Relaxed structures from a DFT study of the gas-phase addition WOF4 + SiH2Cl2 → W(SiH2ClO)ClF4

They can include metastable forms and fragments. Learned potentials proposed many of the starting structures.

A free molecule (2 Cl, 4 F, 2 H, 1 O, 1 Si and 1 W atoms, singlet), relaxed in ωB97X-D3(BJ):
11
pbc="F F F"
W 0.387 -1.135 0.608
Cl -0.939 0.038 2.058
F 0.787 -2.271 2.012
F -1.009 -2.25 0.15
F 1.465 -2.137 -0.51
F 1.87 -0.144 1.069
O -0.047 0.056 -0.719
Si -0.61 1.559 -1.149
H -1.977 1.685 -0.616
H -0.525 1.659 -2.615
Cl 0.599 2.941 -0.288

The reactants' complex (2 Cl, 4 F, 2 H, 1 O, 1 Si and 1 W atoms, singlet), relaxed in ωB97X-D3(BJ):
11
pbc="F F F"
W 0.893 -1.497 -0.145
F 1.453 -1.302 1.612
F -0.222 -1.254 -1.611
F 1.431 0.278 -0.409
F -0.25 -2.836 0.427
O 2.155 -2.355 -0.814
Cl -1.283 0.016 0.998
Si -0.951 1.863 0.092
H -0.804 1.627 -1.349
H 0.198 2.487 0.76
Cl -2.619 2.972 0.44
